Relaxed surfaces of Hg3Sc2Na2 (I4/mmm)

Miller indices refer to the conventional cell with roughly a = 3.5 Å, c = 26.5 Å. A slab's termination, or an adsorbate's site, needn't be the most stable one. Unless it was free, the lattice is the bulk crystal's, which may come from another functional.

A (001) slab (3 Hg, 2 Na and 2 Sc atoms), relaxed in r2SCAN+rVV10:
7
Lattice="3.5105 0 0 0 3.5105 0 0 0 25.5522" pbc="T T F"
Na 0 0 7.493
Hg 1.755 1.755 9.42
Sc 0 0 11.027
Hg 1.755 1.755 12.776
Sc 0 0 14.525
Hg 1.755 1.755 16.132
Na 0 0 18.059

A (110) slab (15 Hg, 10 Na and 10 Sc atoms), relaxed in r2SCAN+rVV10:
35
Lattice="4.9647 0 0 -2.4823 13.7 0 0 0 24.8293" pbc="T T F"
Na 2.481 5.14 6.955
Na 0.001 8.56 6.955
Hg 0 3.288 7.483
Hg 2.483 10.412 7.483
Hg 0 0 7.619
Sc 2.481 1.686 7.586
Sc 0.001 12.014 7.586
Na -0.001 5.391 9.752
Na 2.483 8.309 9.752
Hg 2.481 3.425 9.895
Hg 0.002 10.275 9.895
Sc -0.002 1.8 10.029
Sc 2.484 11.9 10.029
Hg 2.482 0 10.058
Hg 0 0 12.415
Sc 2.48 1.824 12.415
Hg -0.004 3.522 12.415
Na 2.48 5.414 12.415
Na 0.003 8.286 12.415
Hg 2.486 10.178 12.415
Sc 0.002 11.876 12.415
Hg 2.482 0 14.771
Sc -0.002 1.8 14.8
Sc 2.484 11.9 14.8
Hg 2.481 3.425 14.935
Hg 0.002 10.275 14.935
Na -0.001 5.391 15.077
Na 2.483 8.309 15.077
Hg 0 0 17.211
Sc 2.481 1.686 17.244
Sc 0.001 12.014 17.244
Hg 0 3.288 17.346
Hg 2.483 10.412 17.346
Na 2.481 5.14 17.874
Na 0.001 8.56 17.874

A (114) slab (15 Hg, 10 Na and 10 Sc atoms), relaxed in r2SCAN+rVV10:
35
Lattice="4.9647 0 0 2.4823 14.5718 0 0 0 27.8645" pbc="T T F"
Na 4.965 8.945 6.767
Hg 2.482 10.226 8.095
Sc 4.965 11.611 8.839
Na 2.482 7.399 9.36
Hg 2.482 13.12 9.523
Sc 2.482 0.093 10.162
Hg 4.965 9.09 10.246
Hg 4.965 1.607 10.695
Na 2.482 3.491 10.821
Sc 2.482 10.495 11.034
Na 4.965 6.218 11.78
Hg 4.965 12.136 11.788
Hg 2.482 7.952 12.537
Sc 2.482 13.802 12.451
Hg 2.482 0.77 12.975
Sc 4.965 9.514 13.203
Na 4.965 2.593 13.599
Hg 2.482 11.189 13.932
Na 2.482 5.213 14.266
Sc 4.965 12.864 14.662
Hg 4.965 7.036 14.89
Hg 2.482 14.426 15.328
Sc 2.482 8.576 15.414
Na 2.482 1.588 16.084
Hg 4.965 10.242 16.076
Sc 2.482 11.883 16.831
Na 4.965 4.315 17.043
Hg 2.482 6.199 17.169
Hg 4.965 13.288 17.618
Sc 4.965 7.713 17.702
Hg 2.482 9.258 18.342
Na 4.965 0.407 18.504
Sc 4.965 10.767 19.026
Hg 2.482 12.152 19.769
Na 4.965 13.433 21.097

A (114) slab (24 Hg, 16 Na and 16 Sc atoms), relaxed in r2SCAN+rVV10:
56
Lattice="4.9647 0 0 2.4823 14.5718 0 0 0 34.8659" pbc="T T F"
Na 4.965 8.629 6.934
Hg 2.482 10.005 8.171
Sc 4.965 11.429 8.833
Hg 2.482 12.97 9.433
Na 2.482 7.268 9.573
Sc 4.965 14.547 10.002
Hg 4.965 9.002 10.403
Hg 4.965 1.499 10.504
Na 2.482 3.395 10.737
Sc 2.482 10.443 11.087
Hg 4.965 12.089 11.764
Na 4.965 6.23 11.977
Sc 2.482 13.752 12.315
Hg 2.482 8.017 12.738
Hg 2.482 0.697 12.803
Na 4.965 2.569 13.384
Sc 4.965 9.558 13.364
Hg 2.482 11.236 13.991
Na 2.482 5.329 14.344
Sc 4.965 12.876 14.635
Hg 4.965 7.173 15.073
Hg 2.482 14.426 15.166
Sc 2.482 8.707 15.628
Na 2.482 1.67 15.791
Hg 4.965 10.351 16.296
Na 4.965 4.46 16.715
Sc 2.482 12.014 16.902
Hg 2.482 6.314 17.368
Hg 4.965 13.526 17.498
Sc 4.965 7.826 17.964
Na 4.965 0.809 18.151
Hg 2.482 9.49 18.57
Na 2.482 3.599 19.075
Sc 4.965 11.133 19.237
Hg 4.965 5.414 19.7
Hg 2.482 12.668 19.793
Sc 2.482 6.964 20.231
Na 4.965 14.512 20.522
Hg 4.965 8.604 20.875
Na 4.965 2.7 21.482
Sc 2.482 10.282 21.502
Hg 2.482 4.571 22.063
Hg 4.965 11.823 22.128
Sc 4.965 6.088 22.551
Na 2.482 13.611 22.889
Hg 2.482 7.751 23.102
Sc 4.965 9.398 23.779
Na 2.482 1.873 24.129
Hg 4.965 3.77 24.362
Hg 2.482 10.838 24.463
Sc 2.482 5.293 24.864
Na 4.965 12.572 25.293
Hg 4.965 6.87 25.433
Sc 2.482 8.412 26.033
Hg 4.965 9.835 26.695
Na 2.482 11.211 27.932

A (112) slab (15 Hg, 10 Na and 10 Sc atoms), relaxed in r2SCAN+rVV10:
35
Lattice="4.9647 0 0 0 13.9231 0 0 0 26.5694" pbc="T T F"
Na 0 8.813 6.83
Hg 2.482 10.428 7.784
Sc 0 11.948 8.231
Hg 2.482 13.581 8.597
Sc 0 1.316 8.895
Na 0 4.814 8.967
Hg 2.482 2.906 9.123
Na 2.482 7.859 9.585
Hg 0 9.749 10.105
Sc 2.482 11.315 10.592
Hg 0 13.092 10.991
Sc 2.482 0.925 11.31
Hg 0 2.539 11.514
Na 2.482 4.485 11.765
Na 0 7.297 12.18
Hg 2.482 9.14 12.577
Sc 0 10.806 12.901
Hg 2.482 12.595 13.285
Sc 0 0.461 13.668
Hg 2.482 2.127 13.992
Na 0 3.971 14.39
Na 2.482 6.782 14.804
Hg 0 8.728 15.055
Sc 2.482 10.343 15.26
Hg 0 12.099 15.579
Sc 2.482 13.876 15.977
Hg 0 1.518 16.465
Na 2.482 3.408 16.984
Hg 2.482 8.361 17.447
Na 0 6.453 17.603
Sc 0 9.951 17.675
Hg 2.482 11.61 17.973
Sc 0 13.242 18.338
Hg 2.482 0.84 18.786
Na 0 2.455 19.739

A (327) slab (33 Hg, 22 Na and 22 Sc atoms), relaxed in r2SCAN+rVV10:
77
Lattice="12.6574 0 0 4.3814 14.1175 0 0 0 24.6201" pbc="T T F"
Na 2.34 4.88 7.107
Na 4.723 8.798 7.216
Hg 12.56 3.167 7.676
Hg 7.229 10.629 7.694
Sc 9.697 12.239 7.803
Sc 10.145 1.549 7.912
Hg 12.038 14.013 7.89
Na 10.076 5.057 7.964
Na 12.57 8.461 8.053
Hg 7.763 3.075 8.556
Hg 15.082 10.255 8.614
Sc 5.294 1.442 8.689
Sc 4.837 11.976 8.698
Hg 7.304 13.723 8.725
Na 5.335 4.885 9.205
Na 7.804 7.981 9.264
Hg 2.808 2.854 9.358
Hg 10.255 9.994 9.49
Sc 12.654 11.666 9.495
Hg 15.058 13.383 9.47
Sc 0.456 1.091 9.622
Na 13.084 4.714 10.275
Na 2.858 7.643 10.261
Hg 5.318 9.648 10.402
Hg 10.697 2.626 10.523
Sc 7.801 11.282 10.462
Hg 10.158 13.229 10.526
Sc 8.282 0.957 10.564
Na 10.738 7.386 11.216
Na 8.299 4.454 11.275
Hg 13.102 9.404 11.307
Sc 3.381 0.799 11.406
Hg 5.845 2.454 11.381
Sc 15.594 11.11 11.362
Hg 5.445 12.899 11.485
Sc 11.2 0.391 12.338
Hg 0.908 2.231 12.292
Na 3.394 4.172 12.271
Na 5.856 7.125 12.349
Hg 8.341 9.067 12.328
Sc 10.707 10.906 12.282
Hg 13.144 12.707 12.31
Hg 8.186 12.516 13.135
Hg 3.405 8.843 13.239
Sc 5.869 10.498 13.214
Sc 6.313 0.187 13.258
Hg 8.806 1.893 13.313
Na 13.608 6.843 13.346
Na 11.17 3.911 13.404
Hg 11.21 8.671 14.097
Sc 13.625 10.34 14.056
Hg 16.13 12.186 14.094
Sc 1.448 0.015 14.158
Hg 3.932 1.65 14.218
Na 8.823 6.584 14.345
Na 6.392 3.654 14.359
Sc 8.793 10.206 14.998
Hg 11.652 1.304 15.13
Sc 13.634 13.749 15.125
Hg 11.231 12.032 15.15
Hg 6.441 8.443 15.263
Na 1.446 3.316 15.356
Na 3.914 6.412 15.415
Sc 3.956 9.856 15.931
Hg 6.327 11.691 15.895
Sc 8.794 13.439 15.923
Hg 6.825 1.042 16.006
Hg 14.144 8.222 16.064
Na 9.337 2.836 16.567
Na 11.831 6.24 16.656
Sc 11.762 9.748 16.708
Hg 14.251 11.402 16.73
Sc 16.592 13.176 16.817
Hg 2.02 0.669 16.926
Hg 9.347 8.13 16.944
Na 4.527 2.5 17.404
Na 6.91 6.417 17.513

A (115) slab (27 Hg, 18 Na and 18 Sc atoms), relaxed in r2SCAN+rVV10 with the first 33 atoms held:
63
Lattice="4.9647 0 0 2.4823 30.0801 0 0 0 28.3399" pbc="T T F"
Hg 2.482 22.93 11.656
Na 4.965 17.331 11.845
Hg 4.965 11.455 11.909
Na 4.965 5.579 11.972
Hg 4.965 30.061 12.161
Sc 4.965 24.386 12.316
Sc 2.482 13.052 12.632
Hg 2.482 7.378 12.787
Na 4.965 1.779 12.976
Hg 2.482 25.983 13.039
Na 2.482 20.107 13.103
Hg 4.965 14.508 13.292
Sc 4.965 8.834 13.446
Sc 4.965 27.58 13.763
Hg 4.965 21.906 13.918
Na 2.482 16.307 14.106
Na 2.482 4.555 14.233
Hg 2.482 10.431 14.17
Hg 2.482 29.036 14.422
Sc 2.482 23.362 14.577
Sc 4.965 12.028 14.894
Hg 4.965 6.353 15.048
Na 2.482 0.755 15.237
Hg 4.965 24.959 15.301
Na 4.965 19.083 15.364
Hg 2.482 13.484 15.553
Sc 2.482 7.809 15.708
Sc 2.482 26.556 16.024
Hg 2.482 20.881 16.179
Hg 4.965 9.407 16.431
Na 4.965 15.282 16.368
Na 4.965 3.531 16.495
Hg 4.965 28.012 16.684
Na 4.965 8.309 6.977
Na 2.482 22.731 8.123
Hg 2.482 9.61 8.287
Sc 4.965 10.991 9.014
Hg 4.965 24.067 9.398
Na 2.482 6.786 9.566
Hg 2.482 12.507 9.715
Sc 2.482 25.433 10.158
Hg 4.965 8.441 10.438
Sc 4.965 14.064 10.418
Na 4.965 21.256 10.725
Hg 4.965 26.996 10.858
Hg 2.482 15.543 11.095
Sc 2.482 9.836 11.219
Sc 2.482 28.574 11.567
Sc 4.965 22.368 16.773
Sc 2.482 11.026 17.121
Hg 2.482 5.319 17.245
Hg 2.482 23.945 17.482
Na 2.482 29.686 17.615
Sc 4.965 6.798 17.922
Hg 4.965 12.421 17.902
Sc 4.965 25.508 18.182
Hg 2.482 8.355 18.625
Na 2.482 14.076 18.774
Hg 2.482 26.874 18.942
Sc 4.965 9.871 19.326
Hg 2.482 11.252 20.053
Na 4.965 28.211 20.217
Na 4.965 12.553 21.363

A (118) slab (18 Hg, 12 Na and 12 Sc atoms), relaxed in r2SCAN+rVV10 with the first 24 atoms held:
42
Lattice="4.9647 0 0 2.4823 16.9199 0 0 0 31.2009" pbc="T T F"
Hg 2.482 13.807 12.543
Hg 2.482 5.465 12.628
Hg 4.965 9.636 12.586
Na 2.482 2.41 13.48
Sc 4.965 6.76 13.566
Sc 2.482 11.056 13.615
Na 4.965 15.405 13.701
Hg 4.965 4.009 14.638
Hg 2.482 8.179 14.595
Hg 4.965 12.35 14.553
Na 4.965 0.953 15.49
Sc 2.482 5.303 15.576
Sc 4.965 9.599 15.625
Na 2.482 13.949 15.711
Hg 2.482 2.552 16.648
Hg 4.965 6.723 16.605
Hg 2.482 10.893 16.562
Na 4.965 16.417 17.5
Sc 4.965 3.846 17.586
Sc 2.482 8.143 17.634
Na 4.965 12.492 17.721
Hg 2.482 5.266 18.615
Hg 4.965 9.437 18.572
Hg 4.965 1.095 18.658
Na 4.965 7.558 7.114
Hg 2.482 8.579 8.646
Na 2.482 5.578 9.32
Sc 4.965 9.78 9.641
Hg 4.965 7.007 10.512
Hg 2.482 11.109 10.645
Na 4.965 3.997 11.444
Sc 2.482 8.203 11.576
Sc 4.965 12.484 11.647
Sc 2.482 2.418 19.554
Sc 4.965 6.699 19.625
Na 2.482 10.905 19.757
Hg 4.965 3.793 20.556
Hg 2.482 7.895 20.689
Sc 2.482 5.122 21.56
Na 4.965 9.324 21.881
Hg 4.965 6.324 22.555
Na 2.482 7.344 24.087

A (105) slab (24 Hg, 16 Na and 16 Sc atoms), relaxed in r2SCAN+rVV10 with the first 22 atoms held:
56
Lattice="3.5105 0 0 0 32.5401 0 0 0 26.724" pbc="T T F"
Hg 1.755 9.66 11.554
Hg 0 25.93 11.554
Na 1.755 3.538 11.801
Na 0 19.808 11.801
Na 0 7.051 11.967
Na 1.755 23.321 11.967
Hg 0 0.929 12.214
Hg 1.755 17.199 12.214
Sc 0 14.906 12.83
Sc 1.755 31.176 12.83
Hg 1.755 12.483 13.362
Hg 0 28.753 13.362
Sc 0 10.059 13.894
Sc 1.755 26.329 13.894
Hg 1.755 7.767 14.51
Hg 0 24.037 14.51
Na 1.755 1.644 14.757
Na 0 17.914 14.757
Na 0 5.158 14.923
Na 1.755 21.428 14.923
Hg 1.755 15.305 15.17
Hg 0 31.575 15.17
Hg 0 32.483 7.583
Sc 1.755 30.168 8.049
Sc 0 13.744 8.15
Hg 1.755 11.556 8.619
Na 0 21.536 8.649
Hg 0 27.907 8.576
Na 1.755 5.258 8.659
Na 0 8.997 8.932
Na 1.755 25.326 8.904
Hg 0 2.75 9.17
Hg 1.755 19.026 9.242
Sc 1.755 0.524 9.876
Sc 0 16.805 9.908
Hg 1.755 14.463 10.339
Hg 0 30.614 10.45
Sc 1.755 28.198 10.916
Sc 0 11.964 10.982
Sc 1.755 29.271 15.742
Sc 0 13.038 15.808
Hg 1.755 10.622 16.274
Hg 0 26.773 16.385
Sc 0 8.171 16.848
Sc 1.755 24.431 16.816
Hg 0 22.21 17.482
Hg 1.755 5.945 17.555
Na 0 15.91 17.82
Na 1.755 32.239 17.792
Na 0 3.437 18.065
Hg 1.755 13.329 18.149
Na 1.755 19.699 18.075
Hg 0 29.68 18.105
Sc 1.755 27.491 18.574
Sc 0 11.068 18.675
Hg 1.755 8.752 19.141

A (103) slab (12 Hg, 8 Na and 8 Sc atoms), relaxed in r2SCAN+rVV10 with the first 12 atoms held:
28
Lattice="3.5105 0 0 -1.7553 14.6772 0 0 0 28.2006" pbc="T T F"
Na 0 4.038 11.657
Hg 1.755 9.639 11.929
Na 1.755 0.563 12.202
Sc 0 7.373 12.939
Hg 1.755 12.768 13.132
Hg 1.755 5.251 14.004
Sc 0 10.646 14.197
Na 0 2.778 14.934
Hg 1.755 8.38 15.206
Na 0 13.981 15.479
Sc 0 6.113 16.215
Hg 1.755 11.508 16.409
Hg 1.755 8.144 7.37
Na 0 5.523 8.228
Na 1.755 1.682 8.792
Hg 1.755 10.923 8.799
Sc 0 8.652 9.63
Hg 1.755 13.975 9.766
Hg 1.755 6.525 10.722
Sc 0 11.941 10.937
Hg 1.755 3.935 17.355
Sc 0 9.396 17.438
Na 0 1.561 18.345
Hg 1.755 7.13 18.502
Na 0 12.658 18.846
Sc 0 4.972 19.366
Hg 1.755 10.238 19.701
Sc 0 8.173 20.575

A (116) slab (15 Hg, 10 Na and 10 Sc atoms), relaxed in r2SCAN+rVV10 with the first 17 atoms held:
35
Lattice="4.9647 0 0 0 15.5932 0 0 0 28.711" pbc="T T F"
Na 0 4.986 11.812
Hg 0 10.851 12.175
Na 0 1.123 12.537
Hg 2.482 6.721 12.755
Sc 2.482 12.392 13.012
Sc 0 8.125 13.518
Hg 0 13.796 13.775
Na 2.482 3.801 13.993
Hg 2.482 9.666 14.356
Na 2.482 15.531 14.718
Hg 0 5.535 14.936
Sc 0 11.206 15.193
Sc 2.482 6.94 15.699
Hg 2.482 12.611 15.956
Na 0 2.615 16.174
Hg 0 8.48 16.536
Na 0 14.345 16.899
Na 0 8.064 7.036
Hg 2.482 9.272 8.431
Sc 0 10.599 9.255
Na 2.482 6.362 9.502
Hg 2.482 12.06 10.059
Hg 0 7.953 10.487
Sc 0 13.559 10.876
Sc 2.482 9.286 11.37
Hg 2.482 14.987 11.658
Hg 2.482 4.345 17.053
Sc 2.482 10.045 17.341
Sc 0 5.773 17.835
Hg 0 11.379 18.224
Hg 2.482 7.271 18.652
Na 2.482 12.969 19.209
Sc 0 8.733 19.456
Hg 2.482 10.059 20.28
Na 0 11.267 21.675

A (105) slab (12 Hg, 8 Na and 8 Sc atoms), relaxed in r2SCAN+rVV10 with the first 12 atoms held:
28
Lattice="3.5105 0 0 -1.7553 16.2701 0 0 0 26.1919" pbc="T T F"
Sc 0 11.953 10.938
Hg 1.755 9.66 11.554
Na 1.755 3.538 11.801
Na 0 7.051 11.967
Hg 0 0.929 12.214
Sc 0 14.906 12.83
Hg 1.755 12.483 13.362
Sc 0 10.059 13.894
Hg 1.755 7.767 14.51
Na 1.755 1.644 14.757
Na 0 5.158 14.923
Hg 1.755 15.305 15.17
Hg 1.755 16.225 7.576
Sc 0 13.908 8.05
Hg 1.755 11.649 8.598
Na 1.755 5.279 8.668
Na 0 9.067 8.903
Hg 0 2.763 9.159
Sc 1.755 0.536 9.872
Hg 1.755 14.363 10.441
Sc 0 13.004 15.747
Hg 1.755 10.505 16.379
Sc 0 8.162 16.815
Hg 1.755 5.945 17.487
Na 0 15.961 17.791
Na 0 3.434 18.084
Hg 1.755 13.405 18.114
Sc 0 11.217 18.577

A (104) slab (21 Hg, 14 Na and 14 Sc atoms), relaxed in r2SCAN+rVV10 with the first 21 atoms held:
49
Lattice="3.5105 0 0 0 30.7887 0 0 0 26.601" pbc="T T F"
Hg 1.755 14.375 11.341
Hg 1.755 6.808 11.407
Hg 0 25.985 11.374
Na 0 4.25 12.069
Sc 1.755 23.624 12.136
Na 1.755 0.737 12.241
Sc 0 12.152 12.174
Hg 1.755 9.791 12.936
Hg 0 28.968 12.903
Hg 0 21.401 12.969
Na 1.755 18.844 13.631
Sc 0 7.429 13.698
Sc 1.755 26.745 13.736
Na 0 15.331 13.803
Hg 1.755 5.207 14.531
Hg 1.755 12.774 14.465
Hg 0 24.384 14.498
Na 0 2.649 15.193
Sc 0 10.551 15.298
Sc 1.755 22.023 15.26
Na 1.755 29.925 15.365
Sc 0 10.515 7.621
Hg 1.755 8.375 8.292
Hg 0 27.576 8.375
Na 0 5.872 8.859
Na 1.755 2.189 8.969
Sc 1.755 25.305 9.045
Sc 0 13.617 9.191
Hg 0 30.508 9.675
Hg 1.755 11.376 9.758
Hg 0 23.117 9.833
Na 1.755 20.589 10.406
Sc 0 9.015 10.617
Na 0 16.875 10.6
Sc 1.755 28.36 10.608
Hg 0 27.372 16.011
Hg 1.755 8.101 16.137
Hg 0 19.863 16.164
Sc 0 5.796 16.79
Na 1.755 17.421 16.924
Sc 1.755 25.141 16.885
Na 0 13.674 17.019
Hg 0 22.802 17.491
Hg 1.755 11.149 17.608
Hg 1.755 3.651 17.674
Sc 0 9.01 18.256
Na 0 1.169 18.459
Na 1.755 28.1 18.61
Hg 0 25.425 19.19

A (307) slab (30 Hg, 20 Na and 20 Sc atoms), relaxed in r2SCAN+rVV10 with the first 28 atoms held:
70
Lattice="3.5105 0 0 -1.7553 42.8974 0 0 0 27.0182" pbc="T T F"
Hg 0 1.2 11.715
Na 1.755 31.858 11.72
Sc 0 13.801 11.818
Hg 0 26.252 11.876
Sc 0 38.704 11.935
Hg 1.755 8.406 12.037
Na 1.755 20.646 12.032
Na 0 17.223 12.841
Hg 0 29.464 12.836
Sc 0 42.064 12.939
Hg 1.755 11.618 12.997
Sc 1.755 24.069 13.056
Na 0 6.012 13.154
Hg 1.755 36.669 13.159
Na 1.755 2.589 13.962
Hg 1.755 14.829 13.957
Sc 1.755 27.429 14.06
Hg 1.755 39.881 14.119
Sc 0 9.435 14.177
Hg 0 22.035 14.28
Na 0 34.275 14.275
Hg 0 0.195 15.079
Na 1.755 30.852 15.084
Sc 0 12.795 15.181
Hg 0 25.247 15.24
Sc 0 37.698 15.298
Hg 1.755 7.401 15.401
Na 1.755 19.641 15.396
Hg 0 24.428 7.453
Sc 0 11.403 7.636
Na 1.755 21.894 8.48
Sc 0 14.7 8.613
Hg 1.755 9.417 8.659
Hg 0 27.277 8.679
Sc 0 39.673 8.726
Na 0 18.22 9.372
Hg 0 30.435 9.37
Hg 1.755 12.603 9.627
Sc 1.755 0.069 9.726
Na 0 7.063 9.691
Sc 1.755 25.075 9.683
Hg 1.755 37.682 9.767
Na 1.755 3.522 10.537
Hg 1.755 15.904 10.523
Sc 1.755 28.504 10.683
Hg 1.755 40.868 10.741
Na 0 35.309 10.773
Sc 0 10.419 10.86
Hg 0 23.024 10.917
Na 0 16.244 16.242
Hg 0 28.46 16.188
Sc 0 41.07 16.332
Hg 1.755 10.607 16.447
Sc 1.755 23.035 16.419
Na 0 5.059 16.585
Hg 1.755 35.731 16.582
Sc 0 8.517 17.375
Hg 1.755 13.859 17.387
Sc 1.755 26.41 17.443
Hg 1.755 38.857 17.352
Na 1.755 1.371 17.502
Hg 0 21.103 17.735
Na 0 33.443 17.753
Sc 0 11.827 18.381
Hg 0 24.215 18.461
Na 1.755 29.644 18.593
Hg 1.755 41.741 18.55
Na 1.755 18.819 18.904
Na 0 15.187 19.552
Hg 0 27.106 19.653

A (2 1 13) slab (27 Hg, 18 Na and 18 Sc atoms), relaxed in r2SCAN+rVV10 with the first 25 atoms held:
63
Lattice="7.8498 0 0 -0.785 17.083 0 0 0 27.5586" pbc="T T F"
Sc 7.065 4.69 11.679
Hg 3.14 11.129 11.777
Hg 4.71 2.939 12.004
Sc 0.785 9.378 12.102
Hg 6.28 7.503 12.52
Na 2.355 14.119 12.486
Na 2.355 0.887 12.554
Sc 3.925 5.627 12.938
Hg 0 12.066 13.036
Hg 1.57 3.877 13.263
Sc 5.495 10.316 13.361
Na 7.065 15.057 13.745
Na 7.065 1.825 13.813
Hg 3.14 8.441 13.779
Sc 0.785 6.565 14.197
Hg 4.71 13.004 14.295
Hg 6.28 4.815 14.522
Sc 2.355 11.254 14.62
Hg 0 9.378 15.038
Na 3.925 15.994 15.004
Na 3.925 2.762 15.072
Sc 5.495 7.503 15.456
Hg 1.57 13.942 15.554
Hg 3.14 5.752 15.782
Sc 7.065 12.191 15.879
Na -0.434 9.477 6.974
Hg 4.721 8.275 8.005
Sc 2.381 6.585 8.481
Na 3.962 11.129 8.576
Hg 0.054 4.794 8.89
Sc 5.552 2.994 9.278
Hg 1.565 9.206 9.255
Hg 3.159 1.249 9.474
Sc 7.039 7.494 9.605
Na 0.143 16.239 9.693
Hg 4.738 5.639 9.811
Na 0.767 12.173 9.928
Sc 2.391 3.853 10.42
Hg 6.294 10.195 10.47
Hg 0.092 2.011 10.621
Sc 3.941 8.448 10.857
Na 4.736 17.013 11.07
Na 5.494 13.173 11.217
Hg 1.568 6.617 11.338
Hg 4.712 10.264 16.221
Na 0.786 3.708 16.342
Na 0.759 16.951 16.489
Sc 2.339 8.433 16.702
Hg 6.188 14.87 16.937
Hg -0.014 6.686 17.089
Sc 3.889 13.028 17.139
Na 5.513 4.708 17.63
Hg 1.541 11.242 17.748
Na 6.137 0.642 17.866
Sc 7.09 9.387 17.953
Hg 3.12 15.632 18.085
Hg 4.714 7.675 18.304
Sc 0.727 13.887 18.281
Hg 6.226 12.087 18.669
Na 2.318 5.752 18.982
Sc 3.899 10.296 19.078
Hg 1.559 8.606 19.553
Na 6.713 7.404 20.584
